Relaxed structures: amorphous La85Al9Si6 oxynitride with 18% N

A learned potential made each cell by melting and quenching, and DFT then relaxed it at 0 K.

A cell of the glass, with its volume free (Al4La34N10O46Si2), relaxed in r2SCAN+rVV10:
96
Lattice="11.6222 0 0 0 11.6222 0 0 0 11.6222" pbc="T T T"
O 4.625 3.127 0.277
La 5.599 5.366 0.467
La 2.65 11.36 0.75
La 7.258 0.271 0.823
O 9.802 1.695 0.92
O 9.37 5.579 1.035
La 0.074 5.785 0.954
N 10.668 8.508 1.013
N 5.04 0.458 1.132
O 3.905 6.985 1.246
O 1.793 4.087 1.446
O 6.839 7.258 1.386
La 10.03 10.825 1.624
La 8.686 3.454 1.846
O 7.578 9.898 1.991
O 0.56 11.252 1.98
La 5.184 8.868 2.071
La 0.547 2.037 2.484
La 8.908 7.573 2.492
O 3.075 9.837 2.517
O 2.728 1.337 2.664
O 5.457 4.571 2.8
O 7.26 1.575 2.889
La 4.852 2.203 2.886
O 10.76 3.909 2.934
La 3.084 5.435 2.861
O 1.058 6.661 2.916
La 0.889 8.989 2.91
O 10.11 9.542 3.748
O 9.511 0.797 3.964
Si 8.169 1.708 4.33
O 9.597 6.145 4.263
Al 9.924 4.392 4.434
N 8.365 3.416 4.519
La 7.782 10.208 4.504
La 2.896 11.386 4.636
O 4.001 6.783 4.718
O 0.848 1.059 4.832
O 2.14 4.624 4.93
La 6.479 5.499 4.868
N 6.973 7.943 5.116
N 5.392 10.589 5.055
La 0.3 6.372 5.2
N 1.25 9.507 5.228
N 4.518 1.6 5.337
N 7.408 0.923 5.638
La 10.998 10.957 5.679
Si 5.731 0.491 5.826
Al 3.301 5.58 5.899
N 10.872 4.331 6.009
La 4.973 8.565 6.017
La 0.924 2.82 6.291
N 4.806 4.792 6.495
O 8.961 10.012 6.585
O 2.143 6.361 6.978
La 8.861 7.66 7.04
La 8.736 3.539 7.124
O 7.637 5.655 7.14
O 11.181 7.277 7.259
La 1.686 8.8 7.41
O 2.915 10.954 7.439
O 5.717 0.402 7.526
La 4.408 2.642 7.489
O 11.233 1.568 7.911
O 0.009 10.239 8.176
La 8.068 11.376 8.24
O 2.156 3.199 8.35
La 5.387 5.919 8.478
O 4.045 8.231 8.47
La 0.48 5.456 8.598
O 6.142 3.614 8.823
O 9.962 4.426 8.84
O 6.744 9.568 8.752
La 1.409 0.373 8.931
O 8.477 1.999 8.98
La 4.607 10.539 9.106
O 9.203 7.776 9.502
Al 7.117 2.657 9.876
O 3.591 1.074 10.164
La 10.522 2.34 10.26
O 3.821 5.511 10.281
O 6.717 6.467 10.296
O 0.822 7.051 10.307
La 11.053 9.017 10.278
O 6.347 1.157 10.369
La 8.851 5.642 10.37
O 2.02 9.949 10.39
O 0.15 4.288 10.748
La 3.126 7.759 10.725
La 2.455 3.43 10.844
La 7.36 8.722 10.847
O 8.905 10.65 10.788
O 0.953 1.439 11.102
O 7.714 3.594 11.249
Al 4.872 1.51 11.278
O 5.034 9.314 11.341

A cell of the glass, with its volume free (Al3La36N11O48Si3), relaxed in r2SCAN+rVV10:
101
Lattice="12.0239 0 0 0 12.0239 0 0 0 12.0239" pbc="T T T"
O 8.649 1.51 0.008
La 7.67 3.903 0.003
O 5.483 5.096 0.036
O 8.302 6.25 0.004
La 10.128 10.304 0.111
La 6.41 7.547 0.202
O 3.839 8.423 0.191
N 0.803 6.441 0.373
La 6.872 11.956 0.381
O 10.658 4.097 0.594
La 4.15 3.068 0.667
La 1.322 8.634 0.893
O 2.002 1.999 1.084
O 11.549 0.2 1.183
La 10.419 6.521 1.168
La 0.938 4.232 1.394
N 11.071 8.767 1.558
La 9.826 1.485 1.964
O 8.881 11.27 1.972
La 4.351 9.722 2.16
O 8.214 4.074 2.389
N 5.768 11.682 2.363
N 5.725 7.338 2.593
O 3.032 4.712 2.751
La 1.019 0.815 3.006
O 2.748 11.238 2.957
O 5.007 3.019 3.079
O 2.45 8.455 3.098
O 11.716 2.817 3.209
O 11.348 5.861 3.214
La 10.29 9.518 3.522
La 6.49 4.874 3.731
Si 3.679 3.665 3.846
Si 6.488 8.007 3.94
O 8.077 8.427 3.886
La 4.408 0.653 3.992
O 2.664 2.398 4.025
La 7.574 11.201 4.003
La 9.778 3.883 4.17
La 3.53 6.772 4.17
O 11.823 11.13 4.178
O 5.674 9.434 4.266
O 9.069 1.234 4.39
Si 11.671 6.405 4.753
La 1.583 9.79 4.933
O 11.461 8.034 4.986
O 1.26 6.119 5.058
O 6.24 6.935 5.193
O 7.718 3.921 5.341
N 4.076 4.461 5.276
O 6.107 0.152 5.551
La 1.119 3.559 5.573
O 9.24 10.433 5.574
O 3.175 11.366 5.639
N 10.631 5.487 5.725
O 0.556 1.41 5.875
La 10.663 0.176 6.061
O 3.229 8.232 6.145
La 7.39 1.946 6.549
La 9.004 8.152 6.463
La 4.94 10.016 6.468
Al 4.136 3.861 7.09
O 0.572 10.74 7.118
O 2.742 2.738 7.18
O 6.831 8.851 7.276
La 2.195 0.428 7.416
O 9.63 2.145 7.389
La 1.97 6.592 7.46
O 5.521 2.862 7.635
O 0.644 4.6 7.587
La 10.211 4.528 7.846
La 6.023 6.594 7.808
O 8.401 6.254 7.992
N 3.77 5.33 8.272
O 4.173 11.162 8.326
N 9.559 9.074 8.529
O 7.394 0.424 8.823
La 11.8 9.711 9.084
La 7.382 10.033 9.222
La 5.141 1.116 9.425
La 1.708 3.491 9.362
O 1.644 7.419 9.643
O 2.695 1.326 9.741
La 9.553 1.385 9.728
N 5.585 7.739 9.831
N 11.12 5.593 9.964
La 9.204 7.179 9.977
O 9.088 3.712 10.165
La 3.746 9.677 10.2
O 10.975 11.554 10.194
N 11.746 2.529 10.291
Al 0.281 6.784 10.659
Al 10.764 3.998 10.846
La 3.715 6.198 10.774
O 5.413 11.08 10.847
O 11.212 8.229 10.858
O 1.602 10.316 11.009
La 0.958 0.648 11.329
O 2.662 4.242 11.413
O 5.824 2.031 11.533
O 7.991 9.429 11.464

A cell of the glass, with its volume free (Al4La34N10O46Si2), relaxed in r2SCAN+rVV10:
96
Lattice="11.6936 0 0 0 11.6936 0 0 0 11.6936" pbc="T T T"
O 4.784 3.651 0.126
La 10.518 3.8 0.104
Al 6.105 7.298 0.395
O 7.489 8.405 0.607
O 4.777 8.478 0.567
O 1.615 2.031 0.739
O 6.223 11.59 0.75
O 10.607 7.726 0.916
O 10.503 1.535 1.204
N 7.317 2.545 1.608
La 8.857 6.288 1.644
O 9.331 10.954 1.741
O 6.072 6.235 1.814
La 2.461 0.046 1.883
La 3.369 6.904 1.947
Al 6.225 1.138 2.061
O 1.986 8.811 2.136
Si 10.54 0.275 2.259
O 4.55 1.637 2.339
N 2.698 4.655 2.266
O 0.198 11.08 2.266
La 5.047 3.911 2.492
N 10.222 4.415 2.567
La 6.22 9.857 2.561
La 0.918 3.118 2.949
La 11.37 8.726 2.957
O 4.126 10.67 3.233
La 8.677 2.922 3.426
O 6.785 0.312 3.508
N 9.371 7.264 3.599
O 10.3 0.987 3.725
O 1.91 1.158 3.948
N 4.106 7.192 4.183
O 7.038 4.434 4.313
La 6.422 6.715 4.389
N 7.142 9.075 4.636
La 2.937 9.238 4.57
O 0.597 7.314 4.817
La 4.33 0.959 4.942
Al 8.887 8.505 4.86
O 0.624 4.131 4.99
La 10.519 5.662 4.97
N 10.215 9.818 4.975
La 8.561 11.548 5.102
La 2.504 5.556 5.234
O 4.013 3.646 5.415
La 0.536 0.7 5.939
O 1.436 10.173 6.093
O 4.344 10.36 6.139
O 6.164 1.663 6.268
O 9.102 7.544 6.353
O 9.347 1.639 6.507
La 6.06 4.013 6.572
La 11.403 8.711 6.614
O 2.79 1.03 6.709
O 6.255 6.572 6.846
La 6.119 9.091 6.868
O 7.974 10.68 7.269
O 10.506 5.564 7.626
N 2.313 5.703 7.625
La 2.682 3.192 7.72
O 0.509 2.229 7.811
La 10.16 3.227 8.023
La 3.074 10.801 8.064
La 7.224 1.077 8.173
O 7.827 4.118 8.213
La 8.391 6.502 8.292
O 0.405 11.249 8.461
O 4.857 4.175 8.671
Al 8.621 9.873 8.685
La 4.217 6.509 8.909
O 7.399 8.621 8.909
O 4.368 8.907 8.856
N 10.253 9.138 8.985
O 5.257 11.628 9.008
La 0.679 6.261 9.126
O 1.24 8.864 9.076
Si 0.008 9.937 9.351
O 2.738 2.106 9.771
O 9.972 2.102 10.14
O 8.174 10.922 10.059
La 0.625 1.278 10.241
O 0.464 4.142 10.215
O 6.78 1.947 10.253
La 5.844 9.836 10.434
La 6.697 4.242 10.494
O 6.084 6.539 10.528
N 2.534 6.555 10.783
La 4.576 1.344 10.924
O 0.088 10.41 10.926
O 8.906 5.149 11.049
O 3.254 11.021 11.175
La 2.307 8.885 11.299
La 2.561 4.181 11.496
La 9.569 9.361 11.581
La 8.405 1.021 11.655

A cell of the glass, with its volume free (Al3La35N10O48Si3), relaxed in r2SCAN+rVV10:
99
Lattice="11.7706 0 0 0 11.7706 0 0 0 11.7706" pbc="T T T"
La 4.807 2.524 0.822
La 10.018 10.77 0.91
La 10.892 5.898 1.023
La 1.772 9.064 1.039
O 3.053 11.092 0.968
La 6.357 10.145 1.094
O 1.282 6.756 1.256
O 9.157 7.401 1.279
La 7.278 5.614 1.455
N 5.968 0.6 1.583
O 9.408 4.033 1.613
La 1.305 0.735 1.718
N 0.826 3.276 1.664
La 7.979 1.942 1.93
O 3.278 4.642 2.033
O 10.632 1.217 2.156
O 0.155 10.322 2.177
O 6.32 3.675 2.484
Si 2.214 3.449 2.662
N 3.266 2.099 2.824
O 8.784 10.414 2.947
O 2.886 8.502 3.149
O 7.006 6.967 3.335
O 5.847 9.979 3.316
La 4.151 11.68 3.414
La 10.998 3.431 3.477
O 11.081 5.989 3.507
La 2.037 6.286 3.491
La 9.141 8.061 3.637
O 8.641 1.449 4.042
O 1.618 0.053 4.107
N 1.628 3.923 4.229
La 10.726 11.617 4.218
La 4.931 3.743 4.349
La 5.204 8.079 4.395
La 7.309 11.294 4.749
O 4.152 5.952 4.822
O 10.989 9.27 4.934
O 5.523 1.17 5.022
La 1.635 9.526 5.073
O 11.268 1.912 5.415
O 3.958 10 5.383
La 1.862 1.947 5.564
O 1.631 7.197 5.631
O 7.447 9.111 5.708
O 9.316 7.206 5.81
O 6.658 4.003 5.87
La 11.292 6.077 5.918
La 8.47 2.664 5.964
O 9.321 11.453 6.179
N 9.655 4.493 6.775
La 7.647 5.895 6.815
O 3.653 3.161 6.93
O 0.636 11.003 6.893
La 3.31 6.251 6.994
O 5.777 7.633 7.038
La 9.939 9.288 7.027
Si 6.694 9.013 7.174
Al 4.065 10.157 7.155
La 5.277 1.472 7.348
N 3.32 0.06 7.592
N 5.877 10.423 7.6
La 10.533 1.111 7.767
O 1.38 5.175 7.833
N 3.188 8.655 7.898
O 7.9 1.506 7.955
Si 1.688 11.66 8.006
O 1.136 1.514 8.072
O 11.022 7.464 8.175
O 7.831 8.717 8.363
O 7.079 5.049 8.941
La 10.92 5.048 8.937
La 2.439 3.36 8.964
La 1.24 8.41 9.137
O 10.248 10.991 9.102
O 10.238 2.818 9.428
N 1.518 10.849 9.48
La 7.379 11.238 9.52
O 4.226 5.462 9.648
O 5.752 1.236 9.715
La 4.82 8.185 9.714
La 7.802 2.927 9.836
Al 11.642 10.897 10.223
Al 5.936 5.391 10.251
La 3.677 11.764 10.468
O 0.783 4.606 10.65
La 8.605 7.739 10.604
O 5.401 10.203 10.681
O 9.684 5.686 10.776
O 3.072 2.253 10.941
O 2.775 7.84 10.865
O 11.511 9.36 11.133
N 6.437 6.939 11.167
O 11.64 0.409 11.428
O 6.245 4.061 11.402
O 8.201 9.98 11.379
O 8.691 1.462 11.485
La 2.623 5.504 11.629
La 10.892 2.593 11.664

A cell of the glass, with its volume free (Al4La34N10O46Si2), relaxed in r2SCAN+rVV10:
96
Lattice="11.6281 0 0 0 11.6281 0 0 0 11.6281" pbc="T T T"
O 7.732 0.06 0.013
O 5.409 9.64 0.044
O 11.24 6.09 0.263
O 7.944 8.079 0.409
O 11.1 9.819 0.381
O 9.902 2.365 0.593
N 5.078 2.655 1.158
La 10.09 7.958 1.356
La 1.9 10.265 1.41
O 3.099 7.96 1.514
La 5.529 8.004 1.621
La 7.65 3.168 1.717
La 9.646 11.585 1.664
O 2.232 4.828 1.802
O 6.759 5.739 1.838
N 0.662 0.812 1.942
La 11.105 4.243 1.871
La 2.656 2.36 1.983
O 3.707 0.181 2.058
La 4.704 4.729 2.335
O 7.416 0.842 2.97
N 9.627 9.677 3.004
N 9.308 4.537 3.063
O 11.537 6.901 3.331
Si 0.144 1.275 3.529
O 10.136 1.312 3.55
O 1.522 9.403 3.487
La 2.224 6.988 3.649
O 6.541 8.19 3.649
La 5.282 1.094 3.726
O 0.649 2.879 3.672
O 6.479 3.644 3.898
O 3.663 2.901 4.077
La 7.602 5.941 4.114
O 4.581 6.134 4.306
La 7.681 10.09 4.413
La 11.079 9.035 4.561
O 5.02 10.562 4.769
N 0.756 0.447 4.89
La 8.509 2.383 4.918
O 9.314 7.402 5.135
La 10.825 5.524 5.219
La 2.669 10.599 5.317
O 1.536 5.29 5.432
La 5.139 8.166 5.649
La 1.937 2.795 5.746
O 2.696 8.225 5.687
O 7.71 0.336 5.881
La 4.952 4.259 5.984
O 8.882 4.472 5.971
Al 11.407 0.055 6.387
O 10.063 10.361 6.406
O 3.562 0.944 6.461
O 7.088 9.2 6.527
O 6.489 2.714 6.646
O 6.572 6.254 6.646
N 10.178 1.386 6.839
Al 8.961 11.622 7.08
O 11.219 6.704 7.342
La 8.785 7.858 7.368
La 5.897 0.495 7.524
La 2.051 6.482 7.451
O 1.01 10.957 7.464
N 3.217 3.959 7.64
O 4.276 7.314 7.855
La 7.893 4.128 7.985
O 0.94 2.638 8.107
Al 5.832 6.627 8.23
Al 10.886 2.137 8.307
O 8.107 11.483 8.596
La 2.662 0.601 8.696
Si 2.108 3.662 8.93
O 9.995 3.466 9.033
O 5.926 5.076 8.981
O 8.569 6.063 8.984
N 4.554 10.937 9.159
O 6.426 7.844 9.37
O 9.694 8.752 9.425
N 1.437 5.106 9.495
La 10.805 5.775 9.544
O 10.823 0.859 9.6
O 6.112 1.757 9.647
La 0.076 9.809 9.64
O 1.776 8.148 9.833
La 4.103 8.839 9.803
La 8.482 1.741 10.262
N 2.6 2.61 10.254
La 7.701 9.66 10.288
La 4.86 3.592 10.417
O 1.732 11.293 10.779
La 7.145 6.071 11.023
O 7.535 3.807 11.074
La 0.508 1.634 11.231
La 5.265 0.336 11.546
La 2.188 6.267 11.54
O 4.645 5.912 11.604

A cell of the glass, with its volume free (Al4La35N11O48Si3), relaxed in r2SCAN+rVV10:
101
Lattice="11.8381 0 0 0 11.8381 0 0 0 11.8381" pbc="T T T"
O 6.761 5.894 0.097
Si 5.76 7.228 0.246
O 1.281 2.603 0.318
O 2.291 8.929 0.538
N 6.621 8.596 0.649
O 4.392 3.74 0.665
La 8.913 6.891 0.653
O 7.031 2.814 0.804
La 4.025 10.263 1.116
La 0.546 7.546 1.191
La 8.724 1.304 1.35
O 4.685 6.621 1.335
La 0.705 0.521 1.382
O 10.933 5.675 1.355
O 10.36 10.919 1.4
O 2.096 5.576 1.544
N 3.19 0.707 1.868
La 2.779 3.256 2.192
La 6.2 4.563 2.216
O 10.922 2.066 2.404
O 9.172 8.462 2.407
O 8.36 5.384 2.534
O 5.861 11.588 2.576
Si 9.96 9.91 2.673
La 6.826 9.263 2.96
O 11.487 9.275 3.042
Al 4.46 0.669 3.203
La 3.227 7.121 3.155
O 4.346 9.162 3.187
La 11.282 4.352 3.342
O 4.945 2.407 3.646
O 8.258 1.946 3.687
N 8.959 10.815 3.693
O 6.388 7.08 3.802
O 0.73 11.799 3.787
O 4.348 5.2 3.998
O 1.489 3.38 4.242
Al 0.574 10.132 4.277
O 1.137 6.316 4.376
La 8.653 6.576 4.486
La 10.31 0.837 4.552
La 7.026 0.157 4.832
O 1.893 9.141 4.829
Al 5.521 6.165 5.036
N 4.218 0.288 5.095
N 9.985 4.618 5.226
La 1.833 1.38 5.404
Al 4.711 2.077 5.395
O 6.523 9.8 5.422
La 4.123 9.653 5.545
La 7.973 3.307 5.633
O 11.307 10.204 5.659
La 2.441 5.043 5.787
O 4.177 7.043 5.868
N 6.895 5.422 5.972
La 0.151 7.786 6.154
O 8.711 0.815 6.312
O 3.496 2.966 6.305
O 6.047 2.048 6.528
N 11.8 1.7 6.653
O 9.558 7.581 6.689
La 8.348 9.626 7.213
La 10.992 3.778 7.296
N 0.697 5.843 7.501
La 11.778 11.244 7.631
O 8.709 3.575 8
La 8.042 6.078 8.008
O 6.798 8.069 8.084
O 3.97 9.436 8.136
La 4.975 3.488 8.313
La 4.735 7.237 8.302
O 6.825 11.162 8.319
O 2.203 11.694 8.316
La 4.554 0.008 8.354
N 0.453 9.02 8.446
La 8.298 1.137 8.683
O 3.087 5.196 8.715
O 9.793 11.243 8.676
Si 1.425 5.357 8.969
O 6.158 5.29 9.108
O 0.745 3.825 9.267
La 10.937 7.377 9.406
N 3.796 1.972 9.68
O 6.506 2.271 9.728
O 8.895 8.784 9.678
La 1.609 1.648 9.802
La 2.15 9.637 9.837
La 6.754 9.747 10.325
O 9.554 5.564 10.408
N 1.125 6.198 10.44
La 7.774 3.973 10.691
O 4.824 7.472 10.726
O 4.68 11.067 10.745
La 10.178 10.459 10.867
O 0.682 11.464 10.894
O 8.085 11.542 11.208
O 9.638 2.575 11.262
La 3.326 5.544 11.404
La 11.386 4.13 11.475
La 5.143 1.589 11.59
O 10.84 8.247 11.61
